Relaxed structures from a DFT study of Cr on Al's site in GaAlAs2 (P-4m2)

They can include metastable forms and reference structures, such as a clean host or a free molecule. Learned potentials proposed many of the starting structures, and made any amorphous part.

A periodic cell (Al11As24CrGa12, charge +3), relaxed in r2SCAN:
48
Lattice="-4.0142 -8.0284 -5.6691 4.0142 -8.0284 5.6691 -8.0284 4.0142 5.6691" pbc="T T T"
Al -6.049 -6.021 -2.781
Cr -2.027 -6.003 -2.811
As -2.012 -7.919 -1.5
As -2.005 -4.073 -1.488
As -2.006 -12.038 -1.406
As -6.035 -8.043 -1.43
As -6.036 -3.988 -1.419
Ga -4.07 -8.016 0.021
Ga -8.052 -4.081 -0.032
Ga -4.059 -4.037 0.014
As -3.994 -10.032 1.394
As -0.009 -10.01 1.434
As -8.023 -6.037 1.425
As -4.003 -6.024 1.427
As -0.009 -6.014 1.444
As -4.042 -2.013 1.397
As -0.029 -2.01 1.43
As 0.105 -14.039 1.519
As -8.192 -2.024 1.513
Al -6.001 -10.022 2.807
Al -2.02 -10.016 2.834
Al -10.034 -6.047 2.793
Al -6.017 -6.03 2.827
Al -2.046 -2.029 2.839
Al -2.019 -6.031 2.856
Al -6.023 -2.028 2.865
As -6.02 -12.024 4.224
As -6.017 -8.039 4.237
As -6.011 -4.037 4.242
As -2.003 -4.023 4.245
As -6.008 0.001 4.226
As -2.017 -8.044 4.271
As 1.997 -8.02 4.279
Ga -7.999 -7.953 5.646
Ga -4.031 -7.966 5.648
Ga -8.001 3.964 5.636
Ga -0.013 -8.024 5.682
Ga -7.977 -3.987 5.676
Ga -3.996 -4.01 5.656
Ga -0.003 -4.009 5.663
Ga -7.98 -0.023 5.67
Ga -4.021 -0.031 5.673
As -3.984 -6.012 7.098
As 0.035 -6.011 7.075
As -4.006 -2.022 7.097
Al -6 -5.98 8.464
Al -1.969 -6.02 8.497
Al -6 -2.006 8.499

A periodic cell (Al11As24CrGa12, charge +3, atomic moments summing to 2.1 μB), relaxed in r2SCAN:
48
Lattice="-4.0142 -8.0284 -5.6691 4.0142 -8.0284 5.6691 -8.0284 4.0142 5.6691" pbc="T T T"
Al -6.021 -6.014 -2.813
Cr -2.006 -6.006 -2.825
As -2 -12.039 -1.393
As -6.033 -8.039 -1.414
As -2.012 -8.008 -1.44
As -6.039 -4.002 -1.4
As -2.015 -4.025 -1.422
Ga -4.038 -8.013 -0.017
Ga -8.051 -4.034 -0.01
Ga -4.04 -4.023 -0.009
As -4.012 -10.014 1.427
As -0.006 -10.014 1.438
As -8.036 -6.037 1.417
As -4.016 -6.019 1.432
As 0.003 -6.024 1.441
As -8.066 -2.006 1.428
As -4.029 -2.02 1.42
As -0.013 -2.023 1.423
As 0.033 -14.051 1.455
Al -6.022 -10.033 2.811
Al -2.012 -10.029 2.826
Al -10.037 -6.036 2.809
Al -6.031 -6.023 2.807
Al -2.006 -6.025 2.818
Al 2.012 -6.021 2.841
Al -6.033 -2.011 2.827
Al -2.018 -2.012 2.811
As -6.025 -12.04 4.248
As -6.023 -0.009 4.246
As -6.021 -8.017 4.253
As -2.003 -8.024 4.279
As 2.013 -8.024 4.278
As -6.018 -4.016 4.255
As -2.001 -4.012 4.267
Ga -4.021 -0.013 5.646
Ga -8.007 -8.011 5.662
Ga -4.02 -8.008 5.654
Ga 0.011 -8.026 5.667
Ga -8.012 -4.006 5.653
Ga -4.005 -4.015 5.65
Ga 0.008 -4.014 5.658
Ga -8.007 -0.016 5.657
Ga -8.009 3.998 5.657
As -4.005 -6.01 7.1
As 0.017 -6.021 7.103
As -4.021 -2.008 7.107
Al -6.01 -6.004 8.488
Al -1.994 -6.018 8.49

A periodic cell (Al11As24CrGa12, charge +1, atomic moments summing to 2 μB), relaxed in r2SCAN:
48
Lattice="-4.0142 -8.0284 -5.6691 4.0142 -8.0284 5.6691 -8.0284 4.0142 5.6691" pbc="T T T"
Al -6.018 -6.018 -2.806
Cr -2.003 -6.012 -2.799
As -1.998 -12.047 -1.41
As -6.029 -8.034 -1.429
As -2.016 -8.026 -1.441
As -6.044 -3.996 -1.415
As -2.022 -4.01 -1.43
Ga -4.012 -12.04 -0.004
Ga -4.041 -8.023 0.008
Ga -8.057 -4.036 -0.001
Ga -4.048 -4.022 0.008
As -4.009 -10.035 1.411
As -0.007 -10.027 1.423
As -8.028 -6.032 1.412
As -4.013 -6.023 1.425
As -0.003 -6.024 1.43
As -8.08 -2.004 1.444
As -4.031 -2.008 1.417
As -0.019 -2.011 1.416
As 0.048 -14.047 1.456
Al -6.019 -10.026 2.822
Al -2.014 -10.024 2.837
Al -10.037 -6.042 2.802
Al -6.025 -6.019 2.829
Al -2.01 -6.02 2.843
Al -2.023 -2.014 2.837
Al -6.032 -2.014 2.853
As -6.023 -12.036 4.229
As -6.015 -8.027 4.237
As -6.016 -4.022 4.244
As -2.003 -4.015 4.243
As -6.017 0.003 4.239
As -2.009 -8.03 4.255
As 2.007 -8.022 4.267
Ga -8.004 -8.004 5.665
Ga -4.023 -8.002 5.663
Ga -0.004 -8.027 5.678
Ga -8.013 -4.002 5.663
Ga -4.004 -4.011 5.664
Ga -8.009 -0.015 5.664
Ga -4.016 -0.013 5.664
Ga -8.009 3.997 5.661
As -3.997 -6.014 7.089
As 0.023 -6.017 7.086
As -4.013 -2.012 7.085
Al -6.01 -5.995 8.475
Al -1.987 -6.023 8.499
Al -6.013 -2.007 8.495

A periodic cell (Al11As24CrGa12, charge -1, atomic moments summing to 3.2 μB), relaxed in r2SCAN:
48
Lattice="-4.0142 -8.0284 -5.6691 4.0142 -8.0284 5.6691 -8.0284 4.0142 5.6691" pbc="T T T"
Al -6.017 -6.024 -2.872
Al -2 -9.972 -2.82
As -2.03 -12.019 -1.451
As -6.018 -8.012 -1.417
As -1.998 -7.99 -1.369
As -5.997 -4.029 -1.441
As -2.01 -4.044 -1.369
Ga -0.035 -12.068 -0.016
Ga -0.008 -8.051 0.026
Ga -8.031 -8.014 0.001
Ga -4.003 -8.034 0.017
Ga -7.996 -3.997 -0.02
Ga -4.004 -3.993 0.021
Ga -0.012 -3.993 0.021
As -0.039 -14.048 1.387
As 0.006 -10.07 1.423
As -4.023 -10.047 1.436
As -8.025 -6.003 1.421
As -4.022 -6.015 1.436
As 0.01 -6.019 1.425
As -7.988 -2.017 1.393
As -3.998 -1.984 1.443
As 0.012 -1.978 1.432
Al 2.004 -10.095 2.844
Al -6.026 -10.043 2.847
Al -1.998 -10.048 2.831
Al -6.024 -6.017 2.847
Al -2 -6.01 2.826
Al 2.003 -6.019 2.832
Cr -10.039 -2.003 2.816
Al -6.025 -1.998 2.818
Al -1.991 -1.987 2.845
As -6.024 -12.053 4.246
As -6.03 -8.03 4.246
As -1.992 -8.023 4.218
As 2.003 -8.049 4.219
As -2.015 -4.007 4.246
As -6.033 -4.005 4.25
As -6.032 0.003 4.251
Ga -3.993 -8.066 5.649
Ga 0.006 -8.03 5.663
Ga 3.996 -8.01 5.66
Ga -4.028 -4.02 5.675
Ga -0.006 -4.013 5.668
As -4.025 -6.046 7.077
As -0.022 -6.024 7.085
As -4.014 -2.005 7.091
Al -2.025 -6.026 8.501

A periodic cell (Al11As24CrGa12, charge -3, atomic moments summing to 2.5 μB), relaxed in r2SCAN:
48
Lattice="-4.0142 -8.0284 -5.6691 4.0142 -8.0284 5.6691 -8.0284 4.0142 5.6691" pbc="T T T"
Al -6.016 -6.029 -2.874
Cr -2.059 -5.998 -2.864
Al -2.017 -9.951 -2.822
As -2.028 -12.016 -1.464
As -6.003 -8.008 -1.407
As -1.994 -7.958 -1.4
As -1.99 -4.06 -1.375
As -5.977 -4.033 -1.448
Ga -0.018 -12.078 -0.01
Ga -4.003 -12.045 0.02
Ga -0.01 -8.051 0.034
Ga -8.02 -8.005 0.018
Ga -7.971 -3.985 0.003
Ga -3.972 -3.995 0.045
Ga 0.003 -3.984 0.043
Ga -3.966 -8.024 0.05
As -0.06 -14.07 1.366
As -4.024 -10.052 1.433
As -0.009 -10.086 1.408
As -8.041 -6 1.43
As 0 -6.016 1.417
As -8.043 -2.018 1.424
As -4.02 -1.978 1.445
As -0.011 -1.959 1.432
As -4.035 -6.008 1.453
Al -1.993 -10.06 2.823
Al 1.991 -10.121 2.835
Al -6.025 -10.044 2.835
Al -1.998 -6.007 2.823
Al 1.996 -6.019 2.822
Al -6.048 -1.996 2.813
Al -2.005 -1.975 2.848
Al -6.033 -6.019 2.852
As -6.012 -12.052 4.236
As 2 -8.062 4.193
As -6.02 -8.037 4.24
As -1.981 -8.028 4.199
As -6.027 -4.003 4.244
As -2.003 -4.004 4.242
As -6.021 0.004 4.246
Ga -3.969 -8.075 5.671
Ga 0.019 -8.033 5.669
Ga -4.018 -4.026 5.686
As -4.037 -6.045 7.08
As -0.03 -6.032 7.081
As -4.02 -2.005 7.084
Al -2.028 -6.026 8.494
Ga -4.025 -4.004 11.319

A periodic cell (Al11As24CrGa12, charge -3, atomic moments summing to 3.4 μB), relaxed in r2SCAN:
48
Lattice="-4.0142 -8.0284 -5.6691 4.0142 -8.0284 5.6691 -8.0284 4.0142 5.6691" pbc="T T T"
Al -6.004 -6.025 -2.887
Al -2.005 -9.989 -2.793
Cr -2.026 -6.018 -2.836
As -2.047 -12.048 -1.462
As -5.985 -8.011 -1.423
As -1.98 -8.038 -1.396
As -5.999 -4.038 -1.441
As -2.004 -3.99 -1.401
Ga -0.024 -16.025 0.017
Ga -0.044 -12.086 -0.014
Ga -3.936 -8.053 0.028
Ga -0.016 -8.068 0.031
Ga -8.005 -8.007 -0.003
Ga -7.986 -3.978 0.018
Ga -3.983 -3.983 0
Ga -0.036 -3.957 0.006
As -0.031 -14.045 1.387
As -4.034 -10.076 1.448
As 0.001 -10.091 1.43
As -8.037 -6.005 1.432
As -4.019 -6.002 1.419
As 0 -6 1.391
As -8.019 -2.009 1.414
As 0.016 -1.972 1.45
As -4.013 -1.997 1.45
Al -1.995 -10.061 2.829
Al -6.015 -6.009 2.833
Al -1.992 -6.009 2.806
Al 1.989 -6.028 2.81
Al -6.041 -2.007 2.811
Al -1.992 -1.982 2.838
Al -6.029 -10.063 2.854
Al 1.991 -10.063 2.861
As -6.024 -8.03 4.235
As -1.974 -8.021 4.2
As 2.005 -8.026 4.199
As -6.036 -4.008 4.247
As -2.027 -4.009 4.235
As -6.03 0.006 4.244
As -6.028 -12.055 4.269
Ga -3.968 -8.074 5.667
Ga 0.036 -8.027 5.678
Ga -4.033 -4.022 5.686
Ga -0.025 -4.025 5.673
As -4.042 -6.036 7.087
As -0.04 -6.014 7.096
As -4.02 -2.004 7.091
Al -2.036 -6.005 8.506

A periodic cell (Al11As24CrGa12, charge -2, atomic moments summing to 3.7 μB), relaxed in r2SCAN:
48
Lattice="-4.0142 -8.0284 -5.6691 4.0142 -8.0284 5.6691 -8.0284 4.0142 5.6691" pbc="T T T"
Al -5.994 -6.026 -2.883
Al -2.005 -9.995 -2.786
As -2.031 -12.045 -1.452
As -6.013 -8.01 -1.412
As -2.004 -8.037 -1.389
As -5.988 -4.036 -1.442
As -1.997 -3.993 -1.395
Ga -0.038 -12.091 0.001
Ga -3.979 -8.054 0.008
Ga -0.035 -8.062 0.014
Ga -8.031 -8.007 0.002
Ga -7.985 -3.98 -0.001
Ga -3.972 -3.983 -0.001
Ga -0.034 -3.96 0.011
As -0.013 -14.064 1.39
As -4.029 -10.06 1.448
As 0.011 -10.078 1.427
As -8.034 -6.003 1.431
As -4.015 -6.018 1.417
As 0.006 -6.007 1.393
As -7.997 -2.007 1.397
As -4 -1.981 1.448
As 0.022 -1.972 1.451
Al -1.992 -10.056 2.831
Al -6.018 -6.022 2.837
Al -1.993 -6.009 2.809
Al 1.988 -6.019 2.822
Cr -10.027 -2.001 2.829
Al -6.037 -1.99 2.811
Al -1.988 -1.979 2.844
Al -6.029 -10.052 2.86
Al 1.994 -10.07 2.868
As -6.028 -8.029 4.248
As -1.99 -8.017 4.206
As 1.991 -8.027 4.21
As -6.041 -4.005 4.242
As -2.016 -4.008 4.241
As -6.029 -12.058 4.263
As -6.037 0.007 4.254
Ga -3.985 -8.071 5.66
Ga 0.004 -8.027 5.661
Ga 3.976 -8.006 5.673
Ga -4.034 -4.024 5.67
Ga -0.005 -4.022 5.669
As -4.035 -6.039 7.082
As -0.025 -6.027 7.094
As -4.015 -2.006 7.09
Al -2.032 -6.02 8.505

A periodic cell (Al11As24CrGa12, atomic moments summing to 2.6 μB), relaxed in r2SCAN:
48
Lattice="-4.0142 -8.0284 -5.6691 4.0142 -8.0284 5.6691 -8.0284 4.0142 5.6691" pbc="T T T"
Al -6.1 -6.016 -2.829
As -1.997 -7.99 -1.457
As -2.016 -12.037 -1.425
As -6.029 -8.029 -1.433
As -2.009 -4.05 -1.449
As -6.041 -4.003 -1.423
Ga -0.012 -16.041 0.015
Ga -0.017 -12.04 0.012
Ga -8.019 -8.036 0.008
Ga -4.011 -8.017 -0.022
Ga -8.028 -4.008 0.026
Ga -4.015 -4.025 -0.02
As -4.022 -10.027 1.407
As -0.019 -10.029 1.42
As -8.007 -6.029 1.427
As -4.013 -6.025 1.418
As 0 -6.024 1.415
As -3.967 -2.012 1.4
As 0.014 -2.006 1.409
As -0.091 -14.038 1.462
As -7.946 -2.015 1.482
Cr -10.043 -2 2.745
Al -6.018 -10.029 2.845
Al -2.025 -10.028 2.833
Al 1.99 -10.038 2.826
Al -10.021 -6.012 2.817
Al -2.005 -6.022 2.83
Al -5.938 -2.015 2.842
Al -1.983 -2.007 2.829
Al -6.006 -6.032 2.851
As -2.016 -8.028 4.248
As -2.006 -4.013 4.236
As -6.004 -0.004 4.248
As -6.026 -12.03 4.267
As -6.019 -8.036 4.274
As 1.996 -8.025 4.252
As -6 -4.021 4.25
Ga -8.026 -4.011 5.649
Ga -8.025 -0.006 5.649
Ga -4.007 -8.041 5.703
Ga -0.01 -8.024 5.674
Ga -4.002 -4.019 5.677
Ga -0.01 -4.01 5.666
As -4.022 -6.02 7.104
As -0.053 -6.015 7.087
As -4.009 -2.013 7.098
Al -2.029 -6.015 8.528
Al -6.024 -2.006 8.495

A periodic cell (Al23As48CrGa24, charge -1, atomic moments summing to 3.2 μB), relaxed in r2SCAN:
96
Lattice="8.0284 0 -11.3381 4.0142 12.0426 -5.6691 8.0284 4.0142 11.3381" pbc="T T T"
Al 10.057 10.036 -14.175
As 10.043 8.025 -12.759
As 14.093 12.026 -12.799
As 10.048 12.052 -12.775
Ga 12.085 12.057 -11.38
Ga 8.036 8.015 -11.335
Ga 12.048 8.014 -11.331
Ga 8.046 12.042 -11.35
As 7.98 1.993 -9.933
As 8.033 6.016 -9.91
As 12.03 6.006 -9.906
As 8.034 10.037 -9.922
As 12.06 10.042 -9.936
As 16.055 14.048 -9.94
Cr 10.029 2.03 -8.514
Al 6.029 6.017 -8.5
Al 10.03 6.025 -8.474
Al 6.027 10.042 -8.502
Al 10.054 10.045 -8.525
Al 14.058 10.028 -8.509
Al 14.056 14.045 -8.519
As 6.032 4.008 -7.096
As 10.038 4.055 -7.067
As 6.027 8.029 -7.09
As 14.046 8.024 -7.091
As 10.038 8.051 -7.099
As 6.025 12.041 -7.082
As 10.053 12.042 -7.113
As 14.064 12.04 -7.097
Ga 4.029 4.011 -5.675
Ga 8.051 4.047 -5.675
Ga 12.017 4.041 -5.672
Ga 4.021 8.035 -5.663
Ga 8.037 8.035 -5.667
Ga 12.035 8.031 -5.671
Ga 12.052 12.047 -5.684
Ga 16.068 12.039 -5.67
Ga 8.056 12.052 -5.674
As 8.041 2.019 -4.266
As 4.027 10.047 -4.253
As 8.037 10.037 -4.253
As 12.044 10.047 -4.255
As 16.078 14.054 -4.251
As 4.022 2.007 -4.25
As 4.015 6.02 -4.244
As 8.019 6.035 -4.23
As 12.048 6.042 -4.231
As 16.064 10.033 -4.242
As 12.076 14.05 -4.247
Al 2.015 2 -2.83
Al 6.039 2.003 -2.849
Al 2.014 6.003 -2.82
Al 6.016 6.01 -2.819
Al 10.034 6.025 -2.832
Al 14.049 6.027 -2.832
Al 6.032 10.027 -2.833
Al 10.037 10.036 -2.84
Al 14.046 10.038 -2.844
Al 10.063 14.037 -2.844
Al 14.076 14.044 -2.838
As 1.998 3.999 -1.399
As 6.013 3.997 -1.413
As 10.031 4.01 -1.43
As 14.035 4 -1.449
As 6.017 8.015 -1.419
As 10.024 8.032 -1.42
As 14.035 8.04 -1.43
As 10.052 12.037 -1.419
As 14.06 12.039 -1.421
Ga 4.01 3.964 0.039
Ga 8.026 4.007 -0.003
Ga 12.04 4.016 -0.013
Ga 16.032 4.038 -0.009
Ga 8.019 8.021 0.004
Ga 12.03 8.029 -0.005
Ga 16.025 8.004 0.013
Ga 8.024 12.029 -0.02
Ga 12.048 12.035 -0.003
As 8.013 6.015 1.425
As 12.009 6.024 1.415
As 8.041 10.031 1.428
As 12.051 10.034 1.426
As 12.048 14.049 1.418
As 4.053 1.951 1.454
Al 6.007 6.009 2.837
Al 10.018 6.015 2.831
Al 14.034 6.024 2.798
Al 10.044 10.027 2.838
Al 10.023 14.04 2.811
As 6.011 4.006 4.248
As 10.04 4.01 4.246
As 10.044 12.041 4.245
As 10.039 8.024 4.25
Ga 8.021 4.013 5.658
Ga 8.026 8.025 5.667
As 8.032 6.021 7.093

A periodic cell (Al23As48CrGa24, atomic moments summing to 2.6 μB), relaxed in r2SCAN:
96
Lattice="8.0284 0 -11.3381 4.0142 12.0426 -5.6691 8.0284 4.0142 11.3381" pbc="T T T"
Al 10.033 6.014 -14.155
Al 10.042 10.036 -14.171
As 10.032 8.031 -12.754
As 10.023 12.046 -12.76
As 14.074 12.085 -12.781
Ga 12.049 12.068 -11.368
Ga 8.019 0.024 -11.313
Ga 8.025 8.036 -11.334
Ga 12.041 8.031 -11.342
As 7.93 2.043 -9.882
As 8.015 6.028 -9.919
As 12.038 6.024 -9.913
As 8.022 10.045 -9.908
As 12.051 10.05 -9.937
As 16.064 14.048 -9.922
Cr 10.028 1.994 -8.612
Al 10.023 5.998 -8.515
Al 6.02 10.044 -8.484
Al 10.041 10.032 -8.518
Al 14.054 10.034 -8.518
Al 14.053 14.044 -8.515
As 5.997 4.016 -7.087
As 10.014 3.957 -7.127
As 6.015 8.029 -7.085
As 10.033 8.014 -7.103
As 14.049 8.03 -7.097
As 10.046 12.038 -7.103
As 14.058 12.038 -7.099
As 6.023 12.054 -7.062
Ga 4.009 0.003 -5.663
Ga 8.016 4.007 -5.688
Ga 12.031 3.989 -5.703
Ga 4.009 8.034 -5.663
Ga 8.027 8.028 -5.675
Ga 12.04 8.023 -5.682
Ga 8.053 12.043 -5.663
Ga 12.052 12.043 -5.682
Ga 16.06 12.04 -5.671
As 8.029 2.014 -4.252
As 8.027 6.016 -4.259
As 12.037 6.009 -4.272
As 12.043 10.037 -4.26
As 12.096 14.052 -4.258
As 16.075 14.054 -4.253
As 4.009 2.014 -4.241
As 4.004 6.027 -4.238
As 4.02 10.047 -4.241
As 8.041 10.035 -4.249
As 16.059 10.039 -4.24
Al 10.036 6.013 -2.851
Al 2.008 2.007 -2.82
Al 6.021 2.007 -2.838
Al 6.018 6.021 -2.839
Al 14.044 6.014 -2.848
Al 10.045 10.033 -2.837
Al 14.045 10.037 -2.841
Al 6.033 10.05 -2.839
Al 10.116 14.043 -2.832
Al 14.08 14.05 -2.834
As 2.004 4.006 -1.395
As 6.016 4.012 -1.417
As 10.033 4.011 -1.434
As 14.05 4.019 -1.419
As 6.017 8.034 -1.427
As 10.028 8.023 -1.433
As 14.03 8.027 -1.436
As 10.058 12.04 -1.419
As 14.055 12.043 -1.421
Ga 4.017 3.998 0.03
Ga 8.031 4.015 -0.006
Ga 12.035 4.015 -0.01
Ga 8.023 8.026 -0.01
Ga 12.028 8.029 -0.009
Ga 16.029 8.033 -0.001
Ga 8.041 12.043 -0.016
Ga 12.055 12.045 0.007
As 8.013 6.024 1.416
As 11.989 6.024 1.41
As 8.034 10.035 1.413
As 12.044 10.037 1.419
As 12.048 14.056 1.432
As 4.104 1.985 1.465
Al 6.016 6.018 2.834
Al 10.007 6.019 2.835
Al 13.969 6.026 2.836
Al 10.037 10.034 2.83
Al 14.042 10.034 2.838
Al 10.037 14.049 2.835
As 6.032 4.012 4.246
As 10.023 8.03 4.248
As 10.037 12.041 4.246
As 10.033 4.014 4.252
Ga 8.031 4.018 5.677
Ga 8.021 8.033 5.671
Ga 12.027 8.034 5.675
As 8.034 6.029 7.096

A periodic cell (Al23As48CrGa24, charge +1, atomic moments summing to 2 μB), relaxed in r2SCAN:
96
Lattice="8.0284 0 -11.3381 4.0142 12.0426 -5.6691 8.0284 4.0142 11.3381" pbc="T T T"
As 10.031 8.03 -12.762
As 10.029 12.038 -12.756
As 14.056 12.068 -12.763
Ga 8.036 4.034 -11.347
Ga 12.037 8.037 -11.349
Ga 12.021 12.056 -11.33
As 8.058 2.008 -9.903
As 8.022 6.026 -9.918
As 12.049 6.032 -9.917
As 8.026 10.032 -9.915
As 12.044 10.039 -9.92
As 16.062 14.05 -9.901
Al 6.023 2.007 -8.481
Cr 10.037 2.006 -8.498
Al 10.035 6.021 -8.526
Al 10.029 10.033 -8.506
Al 14.047 10.041 -8.501
As 6.016 4.019 -7.087
As 10.04 3.988 -7.096
As 6.015 8.029 -7.092
As 10.037 8.018 -7.092
As 14.049 8.031 -7.095
As 6.021 12.043 -7.096
As 10.035 12.042 -7.083
As 14.044 12.044 -7.087
Ga 8.005 4.007 -5.659
Ga 12.07 4.002 -5.656
Ga 8.023 8.024 -5.682
Ga 12.045 8.024 -5.673
Ga 4.024 12.021 -5.673
Ga 8.017 12.017 -5.674
Ga 12.043 12.035 -5.661
Ga 16.051 12.039 -5.667
As 4.01 2.007 -4.253
As 12.03 14.047 -4.251
As 8.026 2.009 -4.236
As 4.013 6.021 -4.247
As 8.031 6.023 -4.249
As 12.039 6.02 -4.249
As 4.007 10.028 -4.245
As 8.033 10.024 -4.246
As 12.046 10.024 -4.243
As 16.056 10.034 -4.247
As 16.046 14.044 -4.245
Al 6.02 10.034 -2.852
Al 6.007 2.006 -2.831
Al 10.036 2.008 -2.824
Al 6.016 6.021 -2.836
Al 10.035 6.014 -2.832
Al 14.056 6.015 -2.839
Al 10.041 10.029 -2.834
Al 14.055 10.032 -2.831
Al 18.061 10.042 -2.839
Al 10.036 14.049 -2.816
Al 14.04 14.049 -2.831
Al 18.053 14.049 -2.836
As 2.006 4.015 -1.429
As 6.022 4.011 -1.413
As 10.037 4.013 -1.415
As 14.049 4.02 -1.412
As 6.024 8.036 -1.422
As 10.04 8.023 -1.424
As 14.046 8.018 -1.419
As 10.039 12.038 -1.422
As 14.045 12.04 -1.423
Ga 4.002 4.041 -0.008
Ga 8.03 4.018 0.007
Ga 12.043 4.011 0.01
Ga 8.034 8.023 -0.004
Ga 12.042 8.028 0.005
Ga 8.057 12.05 0.017
Ga 12.046 12.039 0.004
Ga 16.051 12.048 -0.007
Ga 16.046 16.052 0.004
As 3.986 2.008 1.431
As 8.037 6.024 1.425
As 12.057 6.021 1.422
As 8.021 10.029 1.419
As 12.042 10.035 1.423
As 12.043 14.047 1.42
Al 6.029 6.026 2.834
Al 10.046 6.024 2.839
Al 10.035 10.04 2.832
Al 14.045 10.037 2.835
Al 10.05 14.049 2.846
Al 14.047 14.045 2.831
As 6.027 4.019 4.246
As 10.033 4.015 4.246
As 10.028 8.033 4.244
As 10.03 12.041 4.249
Ga 8.034 4.014 5.673
Ga 8.023 8.032 5.667
Ga 12.03 8.032 5.668
Ga 12.037 12.036 5.664
As 8.03 6.023 7.085
Al 10.033 6.022 8.496

A periodic cell (Al23As48CrGa24, charge -1, atomic moments summing to 3.2 μB), relaxed in r2SCAN:
96
Lattice="8.0284 0 -11.3381 4.0142 12.0426 -5.6691 8.0284 4.0142 11.3381" pbc="T T T"
Al 10.053 10.035 -14.173
As 10.042 8.027 -12.759
As 10.032 12.039 -12.762
As 14.049 11.981 -12.834
Ga 12.079 12.026 -11.386
Ga 8.023 3.975 -11.292
Ga 8.04 8.02 -11.326
Ga 12.051 8.024 -11.333
Ga 8.036 12.039 -11.333
As 16.049 14.042 -9.959
As 7.947 1.974 -9.88
As 8.038 6.015 -9.907
As 12.037 6.022 -9.915
As 8.027 10.033 -9.911
As 12.044 10.037 -9.925
Cr 10.019 2.022 -8.51
Al 6.03 6.017 -8.499
Al 10.042 6.074 -8.481
Al 14.052 10.035 -8.514
Al 6.024 10.051 -8.483
Al 10.044 10.067 -8.51
As 6.024 4.009 -7.089
As 10.051 4.091 -7.12
As 6.024 8.027 -7.091
As 14.051 8.029 -7.092
As 10.038 8.084 -7.092
As 6.024 12.05 -7.058
As 14.057 12.043 -7.104
As 10.039 12.06 -7.1
Ga 4.019 4.011 -5.671
Ga 8.07 4.032 -5.7
Ga 12.024 4.037 -5.695
Ga 8.036 8.034 -5.668
Ga 12.04 8.032 -5.668
Ga 16.063 12.038 -5.674
Ga 12.048 12.05 -5.683
Ga 8.05 12.076 -5.635
As 8.038 1.999 -4.29
As 4.021 10.016 -4.256
As 8.031 10.032 -4.256
As 12.05 10.042 -4.254
As 12.1 14.046 -4.255
As 16.083 14.047 -4.259
As 4.015 2.003 -4.245
As 4.009 6.009 -4.244
As 8.023 6.022 -4.249
As 12.055 6.026 -4.242
As 16.065 10.031 -4.243
Al 6.042 2.009 -2.856
Al 10.036 2.005 -2.864
Al 2.016 2.007 -2.812
Al 2.012 6.004 -2.811
Al 6.023 5.998 -2.837
Al 10.035 6.029 -2.844
Al 14.054 6.029 -2.826
Al 6.026 9.982 -2.839
Al 10.037 10.043 -2.842
Al 14.053 10.041 -2.833
Al 10.098 14.054 -2.845
Al 14.088 14.054 -2.835
As 2.017 4.001 -1.385
As 6.019 3.999 -1.43
As 10.033 4.01 -1.441
As 14.047 4 -1.443
As 6.017 7.986 -1.427
As 10.033 8.033 -1.427
As 14.062 8.036 -1.415
As 10.05 12.045 -1.426
As 14.063 12.046 -1.419
Ga 7.997 12.033 -0.055
Ga 4.037 3.979 0.046
Ga 8.027 4.005 -0.013
Ga 12.041 4.015 -0.018
Ga 16.031 4.025 0.023
Ga 8.02 8.022 -0.005
Ga 12.039 8.025 -0.005
Ga 12.049 12.04 0.004
As 8.008 6.01 1.412
As 11.992 6.013 1.412
As 8.029 10.034 1.406
As 12.049 10.027 1.423
As 12.05 14.048 1.426
As 4.087 1.997 1.477
Al 6.01 6.018 2.836
Al 10.004 6.018 2.831
Al 13.993 6.018 2.824
Al 10.032 10.031 2.826
Al 10.018 14.045 2.808
As 6.034 4.014 4.249
As 10.035 8.024 4.245
As 10.037 12.039 4.233
As 10.041 4.015 4.251
Ga 8.031 4.019 5.673
Ga 8.029 8.025 5.673
Ga 12.04 12.033 5.668
As 8.04 6.02 7.102
